Relaxed structures from a DFT study of randomly placed Si vacancies in Pd2Si (P-62m); 12.2 per 100 lattice sites, or 37% of the Si sites

They can include metastable forms, forms that only their symmetry keeps from distorting, and reference structures, such as a clean host or a free molecule. Many lattices were held, and may come from another functional. Learned potentials proposed many of the starting structures, and made any amorphous part.

A periodic cell (126 Pd and 40 Si atoms), relaxed in PBEsol with the lattice free:
166
Lattice="-0.4339 -10.7161 6.928 -8.813 5.0843 7.0888 -9.2839 -5.8902 -10.641" pbc="T T T"
Pd -8.889 -7.007 -7.818
Pd -9.092 -4.182 -7.845
Si -9.411 -9.229 -7.6
Si -9.982 -5.637 -6.224
Pd -10.92 -7.812 -6.039
Pd -7.774 -8.699 -5.844
Pd -7.482 -5.625 -5.792
Pd -10.224 -10.556 -5.699
Pd -12.256 -5.485 -5.315
Pd -5.14 -3.9 -5.211
Pd -10.248 -3.494 -5.197
Pd -13.106 -2.628 -5.218
Si -9.535 -8.537 -4.209
Pd -10.005 -6.124 -3.805
Si -9.921 -12.707 -3.736
Pd -17.198 -1.995 -3.685
Pd -8.267 -10.527 -3.64
Si -8.647 -2.711 -3.569
Si -14.816 -2.333 -3.597
Pd -11.758 -8.923 -3.484
Pd -7.537 -7.322 -3.497
Pd -14.143 -4.557 -3.515
Si -11.799 -4.103 -3.406
Pd -6.312 -2.172 -3.33
Pd -7.492 -4.658 -3.14
Pd -10.695 -1.765 -2.963
Pd -11.583 -14.247 -2.934
Pd -16.674 -4.312 -2.434
Si -12.894 -10.677 -2.274
Pd -12.372 -6.278 -2.276
Pd -15.134 -6.522 -2.188
Pd -4.968 -4.14 -2.173
Pd -8.273 -12.737 -1.984
Si -6.471 -11.065 -1.998
Pd -3.478 -1.682 -1.993
Pd -9.553 -8.431 -1.869
Pd -10.577 -11.108 -1.828
Pd -14.563 -8.945 -1.812
Pd -15.575 -1.001 -1.839
Pd -10.106 -4.205 -1.707
Pd -12.961 -2.736 -1.701
Si -8.645 -6.184 -1.586
Pd -6.783 -8.88 -1.433
Pd -8.377 -2.071 -1.355
Pd -6.255 -6.195 -1.092
Pd -12.111 -8.902 -0.676
Pd -5.794 -1.968 -0.747
Si -7.042 -14.805 -0.592
Pd -12.034 -13.384 -0.543
Si -12.163 -4.669 -0.465
Pd -2.851 -4.142 -0.473
Pd -14.542 -4.528 -0.423
Pd -13.41 -0.35 -0.368
Pd -1.769 -0.112 -0.36
Pd -10.646 -6.51 -0.151
Pd -16.865 -6.019 -0.249
Si -9.906 -12.584 -0.083
Pd -13.691 -11.198 -0.139
Pd -10.796 -1.546 -0.104
Pd -8.113 -10.848 -0.014
Pd -7.904 -4.396 0.149
Si -5.422 -4.177 0.116
Si -14.972 -2.193 0.112
Pd -14.255 -7.274 0.231
Pd -4.919 -10.158 0.335
Si -10.052 -9.508 0.259
Si -15.337 -9.366 0.366
Pd -7.461 -0.271 0.392
Si -5.718 -7.913 0.472
Pd -8.363 -7.798 0.484
Pd -3.919 -6.421 0.78
Pd -3.744 -1.809 0.878
Pd -1.161 -2.434 1.015
Pd -8.048 -13.423 1.139
Pd -10.472 -4.086 1.203
Pd -12.94 -2.812 1.22
Si -8.845 -2.241 1.174
Pd -11.404 -11.217 1.322
Si -15.383 -5.671 1.602
Si -6.497 -11.592 1.715
Pd -15.831 -11.343 1.665
Pd -12.68 -5.698 1.669
Si -5.507 -0.343 1.722
Pd -16.853 -7.801 1.822
Si -9.036 -6.01 1.801
Pd -6.519 -2.561 1.799
Si -12.122 -0.482 1.775
Pd -13.572 -9.321 1.903
Pd -6.618 -6.196 1.916
Pd -1.393 -5.068 1.913
Pd -9.628 -0.021 1.943
Pd -6.877 -9.315 2.032
Pd -11.115 -8.263 1.963
Pd -4.268 -12.109 2.227
Pd -4.521 -4.316 2.261
Pd -2.172 0.067 2.447
Pd -8.933 -11.087 2.733
Si -2.701 -2.981 2.713
Pd -4.281 -8.734 2.783
Pd -8.479 -3.942 3.041
Pd -14.487 -7.077 3.191
Pd -14.459 -4.147 3.21
Pd -10.824 -2.14 3.204
Pd -13.835 -1.217 3.263
Pd -4.469 1.385 3.253
Pd -17.763 -9.916 3.448
Pd -10.629 -6.039 3.439
Si -12.073 -4.097 3.379
Si -11.226 -10.104 3.478
Pd -8.819 -8.196 3.464
Pd -4.437 -1.47 3.53
Pd -7.17 -0.419 3.498
Pd -11.649 1.146 3.473
Si -8.553 1.559 3.499
Pd -13.507 -11.277 3.618
Pd -3.027 -6.31 3.651
Si -6.414 -7.806 3.826
Pd -15.193 -9.342 4.24
Pd -5.634 -5.594 4.327
Pd -6.01 -10.42 4.393
Pd -12.602 -8.607 4.571
Pd -6.473 -2.991 4.66
Pd -9.702 -0.165 4.732
Pd -3.595 -3.82 4.754
Si -3.785 -10.025 4.92
Pd -8.215 -5.956 4.89
Si -8.75 -2.421 4.926
Pd -12.844 -5.828 5.024
Pd -1.728 -8.323 5.07
Si -5.411 0.052 5.131
Pd -6.686 2.044 5.134
Pd -9.718 -10.223 5.275
Pd -10.454 -4.106 5.315
Pd -12.962 -2.813 5.288
Pd -9.716 2.615 5.268
Pd -4.556 -7.805 5.428
Pd -10.361 -7.468 5.71
Pd -7.296 -8.608 5.921
Pd -4.649 -1.756 6.347
Pd -7.424 -0.782 6.284
Pd -2.791 -5.915 6.443
Si -6.484 -6.45 6.55
Pd -14.57 -7.68 6.649
Pd -5.28 -4.489 6.683
Pd -8.071 -3.957 6.776
Pd -10.106 -1.767 6.841
Si -9.197 0.744 6.857
Si -12.281 -7.17 7.018
Pd -11.78 -9.443 7.128
Pd -4.702 -9.788 7.227
Si -11.829 -3.42 7.225
Si -9.291 -8.965 7.29
Pd -8.559 -6.646 7.582
Pd -10.892 -5.457 7.764
Pd -4.747 -7.077 8.167
Pd -8.032 -2.107 8.666
Pd -7.163 -8.76 8.784
Pd -6.693 -5.309 8.93
Pd -10.484 -7.888 9.084
Pd -10.534 -3.139 9.191
Si -5.918 -7.163 10.392
Pd -8.344 -6.79 10.453
Pd -10.888 -5.554 10.547
Pd -8.314 -3.94 10.613
Si -9.403 -1.678 10.698
Si -9.163 -5.406 12.238

A periodic cell (126 Pd and 40 Si atoms), relaxed in PBEsol with the lattice free:
166
Lattice="-9.0332 5.166 -7.4826 -5.946 -10.1857 -3.729 -5.9737 0.0172 14.9119" pbc="T T T"
Pd -12.768 -4.755 -9.341
Pd -11.051 -1.203 -7.934
Pd -10.858 -5.586 -7.587
Pd -10.812 1.602 -7.625
Si -11.973 -3.349 -7.521
Pd -14.362 -3.598 -7.392
Pd -9.421 -0.335 -6.11
Si -9.208 -5.55 -5.775
Pd -12.834 -1.732 -5.78
Si -15.081 -5.06 -5.746
Pd -10.24 -3.082 -5.749
Pd -12.523 -4.782 -5.578
Si -11.71 0.413 -5.599
Si -9.143 4.796 -5.496
Pd -9.579 2.397 -5.404
Pd -7.733 -8.487 -5.217
Pd -10.392 -7.512 -5.041
Si -8.397 -1.655 -4.551
Pd -7.871 -3.938 -4.413
Si -11.833 -3.142 -3.853
Pd -7.979 0.677 -3.921
Si -5.841 -6.481 -3.766
Pd -16.422 -4.865 -3.802
Pd -14.125 -3.302 -3.824
Pd -10.698 -1.063 -3.785
Pd -5.764 -1.139 -3.805
Pd -10.708 4.342 -3.798
Pd -14.082 -6.079 -3.71
Pd -10.427 -5.118 -3.732
Pd -5.425 1.712 -3.631
Pd -11.377 1.589 -3.47
Pd -7.972 3.667 -3.509
Pd -8.136 -6.56 -3.346
Pd -13.421 -0.487 -3.347
Si -12.081 -7.064 -3.25
Pd -7.856 -2.065 -2.328
Pd -6.206 -4.798 -2.139
Si -8.533 -4.556 -2.064
Pd -4.341 -2.806 -2.076
Pd -16.116 -2.735 -1.999
Pd -12.418 -4.823 -1.929
Pd -10.348 -3.063 -1.892
Pd -10.309 -7.275 -1.794
Pd -4.424 -6.935 -1.82
Si -14.852 -4.74 -1.825
Pd -3.965 -0.079 -1.748
Pd -9.44 0.283 -1.679
Pd -7.457 -8.511 -1.566
Si -6.347 -0.275 -1.584
Si -11.739 -0.111 -1.616
Pd -7.164 1.98 -1.556
Pd -10.088 2.922 -1.489
Pd -13.191 1.817 -1.404
Pd -13.146 -2.275 -1.33
Pd -12.943 -7.055 -0.677
Pd -9.756 -5.285 -0.144
Pd -7.49 -3.568 -0.055
Pd -4.316 -4.663 -0.021
Pd -16.724 -4.582 -0.001
Pd -6.61 -6.315 0.119
Pd -7.907 -0.9 0.138
Si -11.933 3.408 0.091
Si -11.646 -3.722 0.165
Pd -5.396 -1.903 0.194
Pd -10.729 -1.462 0.164
Si -14.992 -2.128 0.276
Pd -1.971 -0.639 0.344
Pd -14.081 -4.423 0.391
Pd -13.35 -0.251 0.433
Si -3.264 1.314 0.412
Pd -5.628 0.78 0.52
Pd -10.986 1.259 0.525
Si -14.751 1.627 0.649
Pd -10.665 -8.15 0.741
Pd -8.285 1.656 0.961
Pd -15.503 -6.782 1.092
Pd -7.86 -8.496 1.279
Pd -12.009 -5.674 1.505
Si -7.998 -5.082 1.575
Pd -3.38 -2.485 1.762
Pd -15.778 -0.31 1.816
Pd -18.68 -5.002 1.901
Pd -9.901 -3.458 1.937
Pd -12.837 -2.552 1.985
Pd -13.086 2.645 2.042
Pd -10.252 3.485 2.044
Pd -5.712 -4.265 2.091
Si -11.683 -0.447 2.14
Pd -15.815 -3.132 2.305
Pd -9.383 -0.439 2.342
Pd -7.33 -2.198 2.422
Pd -3.833 0.277 2.523
Pd -9.698 -6.334 2.608
Pd -6.868 -6.614 3.025
Pd -6.725 0.383 3.106
Pd -14.16 -5.858 3.226
Pd -13.641 0.186 3.251
Si -8.839 1.749 3.284
Pd -11.13 -8.684 3.455
Si -8.715 -8.153 3.593
Pd -16.715 -5.307 3.643
Si -18.145 -3.456 3.663
Pd -11.23 1.425 3.686
Si -11.948 -6.452 3.776
Pd -4.905 -1.761 3.805
Pd -17.42 -1.244 3.799
Si -9.274 -2.193 3.939
Pd -8.113 -4.339 3.958
Si -15.025 -1.616 4.01
Pd -10.93 -4.335 4.408
Si -5.826 -3.78 4.364
Pd -11.636 -1.449 4.392
Pd -13.672 -3.508 4.454
Pd -13.581 -8.102 4.835
Pd -13.85 2.541 4.839
Pd -9.148 0.045 5.016
Pd -15.595 0.471 5.14
Pd -9.496 -9.882 5.274
Si -5.876 0.006 5.27
Pd -10.041 -6.987 5.396
Pd -7.208 -2.053 5.382
Si -12.694 0.551 5.417
Si -15.091 -5.362 5.514
Pd -16.308 -3.272 5.463
Pd -7.332 1.974 5.612
Pd -3.51 -0.388 5.669
Pd -12.78 -5.733 5.921
Si -8.994 -4.954 6.02
Pd -6.486 -5.265 6.116
Pd -9.896 -2.499 6.213
Pd -13.998 -1.42 6.268
Si -12.223 -3.108 6.382
Pd -11.619 2.531 6.43
Si -9.405 1.672 6.872
Pd -11.183 -0.203 7.082
Pd -11.908 -7.911 7.266
Pd -14.41 3.72 7.303
Si -9.732 -8.683 7.372
Pd -14.714 -7.242 7.401
Pd -14.309 -4.017 7.426
Pd -5.436 -1.264 7.394
Pd -13.832 1.112 7.354
Pd -10.846 -4.794 7.531
Pd -8.186 -0.468 7.548
Pd -8.38 -6.766 7.596
Pd -8.011 -3.581 7.711
Pd -12.683 -2.034 8.668
Pd -10.239 2.789 8.853
Pd -12.835 -5.963 8.972
Pd -9.974 -2.294 8.969
Si -6.332 0.243 9.037
Si -9.176 -5.115 9.216
Si -12.329 0.405 9.194
Pd -12.805 2.741 9.199
Pd -10.295 -7.268 9.427
Pd -9.943 0.295 9.465
Pd -6.887 -2.018 9.666
Pd -11.126 -4.283 10.347
Pd -8.49 -3.697 10.913
Pd -5.184 -0.437 10.97
Si -9.322 -1.437 11.101
Pd -7.834 0.357 11.077
Pd -11.552 -8.853 11.326
Pd -7.503 -1.885 12.703
Si -8.991 -4.759 12.978
Si -6.201 0.005 13.08

A periodic cell (126 Pd and 40 Si atoms), relaxed in PBEsol with the lattice free:
166
Lattice="-8.9245 5.1852 3.8131 0.0009 10.3348 -11.3777 -8.7769 -5.0473 -11.246" pbc="T T T"
Si -8.958 4.737 -21.029
Pd -8.126 6.189 -19.178
Si -14.815 8.539 -19.194
Pd -10.38 4.482 -18.957
Si -11.585 6.558 -18.99
Pd -7.421 8.188 -17.461
Pd -9.941 7.055 -17.347
Pd -12.669 7.951 -17.293
Pd -15.472 10.35 -17.322
Pd -6.21 5.194 -17.185
Pd -15.38 7.696 -17.003
Si -8.562 5.098 -16.948
Pd -12.265 5.205 -16.939
Pd -7.394 2.342 -16.551
Pd -9.169 0.151 -16.541
Pd -9.95 3.32 -16.423
Pd -5.394 8.016 -15.65
Pd -13.466 9.862 -15.544
Pd -10.843 8.546 -15.324
Si -8.475 8.802 -15.281
Si -14.711 11.832 -15.258
Pd -7.646 6.598 -15.218
Pd -16.426 5.981 -15.05
Pd -10.237 5.717 -15.037
Pd -16.653 8.79 -14.962
Pd -14.117 4.369 -14.931
Pd -4.842 5.381 -14.947
Si -8.618 -1.448 -14.75
Si -11.723 3.879 -14.798
Pd -13.876 7.285 -14.658
Pd -10.946 1.511 -14.629
Si -8.628 2.024 -14.488
Pd -7.371 4.047 -14.418
Pd -12.795 11.968 -13.598
Pd -6.782 8.761 -13.501
Pd -9.412 10.002 -13.383
Pd -13.132 2.427 -13.166
Pd -3.943 7.674 -13.243
Pd -12.425 9.257 -13.189
Pd -9.947 3.578 -13.128
Pd -12.332 5.423 -13.126
Si -8.707 5.726 -13.142
Si -11.872 0.035 -12.97
Si -14.729 5.733 -13.021
Pd -9.239 0.033 -12.911
Pd -15.892 3.549 -12.941
Pd -5.111 3.606 -12.871
Pd -6.274 6.139 -12.856
Pd -10.461 7.382 -12.895
Pd -7.248 1.964 -12.481
Pd -5.153 10.851 -11.766
Pd -13.858 7.442 -11.653
Pd -1.939 9.678 -11.734
Si -12.041 13.474 -11.693
Pd -11.148 11.168 -11.593
Si -8.783 11.875 -11.494
Pd -11.168 1.668 -11.391
Pd -13.536 -0.069 -11.269
Pd -7.962 4.326 -11.303
Si -9.648 8.809 -11.28
Pd -7.6 9.871 -11.262
Si -8.525 -1.601 -11.172
Pd -10.905 -1.375 -11.226
Si -14.612 2.11 -11.19
Pd -8.09 7.06 -11.188
Pd -10.584 5.347 -11.091
Pd -13.404 4.227 -10.936
Pd -15.882 5.501 -10.894
Pd -4.347 5.734 -10.943
Pd -5.42 8.139 -10.934
Pd -6.753 -0.099 -10.755
Si -5.747 3.785 -10.636
Pd -11.821 8.687 -10.618
Pd -10.127 13.151 -10.025
Pd -6.987 12.128 -9.771
Pd -10.119 -3.461 -9.552
Pd -6.742 -2.425 -9.576
Pd -13.006 -2.226 -9.576
Pd -9.393 0.271 -9.634
Pd -7.361 2.278 -9.617
Si -5.844 10.002 -9.564
Pd -3.51 10.153 -9.589
Si -11.835 0.129 -9.533
Pd -10.13 3.187 -9.407
Si -8.971 5.342 -9.368
Pd -12.433 6.348 -9.423
Pd -9.648 10.335 -9.397
Pd -15.381 -0.001 -9.295
Pd -13.202 2.018 -9.328
Pd -15.766 3.289 -9.177
Pd -6.508 5.68 -9.215
Pd -9.94 7.444 -9.207
Pd -3.248 7.517 -9.238
Si -12.161 10.609 -9.241
Pd -3.944 3.76 -9.074
Si -14.466 5.425 -8.944
Pd -7.425 8.472 -8.923
Si -8.637 -1.846 -8.218
Pd -5.268 1.638 -7.968
Pd -7.29 -0.012 -7.89
Pd -8.385 13.627 -7.888
Pd -10.884 -1.388 -7.849
Pd -5.179 11.382 -7.776
Si -8.83 1.774 -7.72
Pd -13.07 4.027 -7.675
Pd -11.598 8.819 -7.652
Pd -10.846 11.978 -7.656
Pd -17.162 1.244 -7.647
Pd -8.189 4.05 -7.562
Pd -13.308 -0.062 -7.522
Pd -11.111 1.501 -7.525
Si -5.828 3.953 -7.542
Pd -10.685 5.278 -7.48
Pd -5.13 8.657 -7.499
Si -3.027 1.809 -7.442
Pd -4.433 5.902 -7.358
Pd -5.138 -1.441 -7.316
Si -9.222 8.86 -7.319
Pd -7.891 10.851 -7.286
Pd -2.128 4.03 -7.192
Pd -8.221 6.699 -7.156
Pd -1.781 6.74 -7.161
Pd -13.568 6.855 -7.002
Pd -7.143 2.187 -6
Pd -9.244 -0.018 -5.87
Si -11.677 -0.189 -5.755
Pd -4.254 3.313 -5.796
Pd -3.986 0.405 -5.678
Si -5.893 10.524 -5.69
Pd -12.946 2.056 -5.57
Pd -6.541 5.246 -5.561
Pd -10.018 10.151 -5.581
Pd -9.974 3.037 -5.528
Si -9.096 5.216 -5.53
Pd -10.465 7.28 -5.495
Pd -7.28 8.628 -5.54
Pd -9.4 12.707 -5.544
Si -2.923 5.413 -5.449
Pd -12.415 5.025 -5.288
Pd -4.027 7.536 -5.252
Pd -6.723 -0.002 -4.48
Si -8.493 1.556 -3.992
Pd -10.827 0.97 -3.869
Si -5.937 7.053 -3.892
Si -3.317 1.756 -3.818
Pd -5.64 2.36 -3.792
Si -11.794 3.178 -3.782
Pd -8.267 6.723 -3.78
Pd -7.94 3.846 -3.637
Pd -2.195 3.815 -3.644
Pd -4.628 5.035 -3.635
Si -8.791 9.024 -3.625
Pd -10.496 5.1 -3.448
Pd -4.396 -0.13 -2.901
Pd -1.516 1.733 -1.969
Pd -7.262 1.431 -1.938
Pd -10.011 2.823 -1.87
Pd -6.539 5.728 -1.891
Si -8.824 5.165 -1.783
Pd -4.155 2.827 -1.696
Pd -10.088 7.311 -1.718
Pd -7.758 3.733 -0.222
Pd -10.66 5.051 -0.193
Si -3.063 1.43 -0.083
Pd -8.166 6.546 0.183
Si -9.025 4.877 1.731
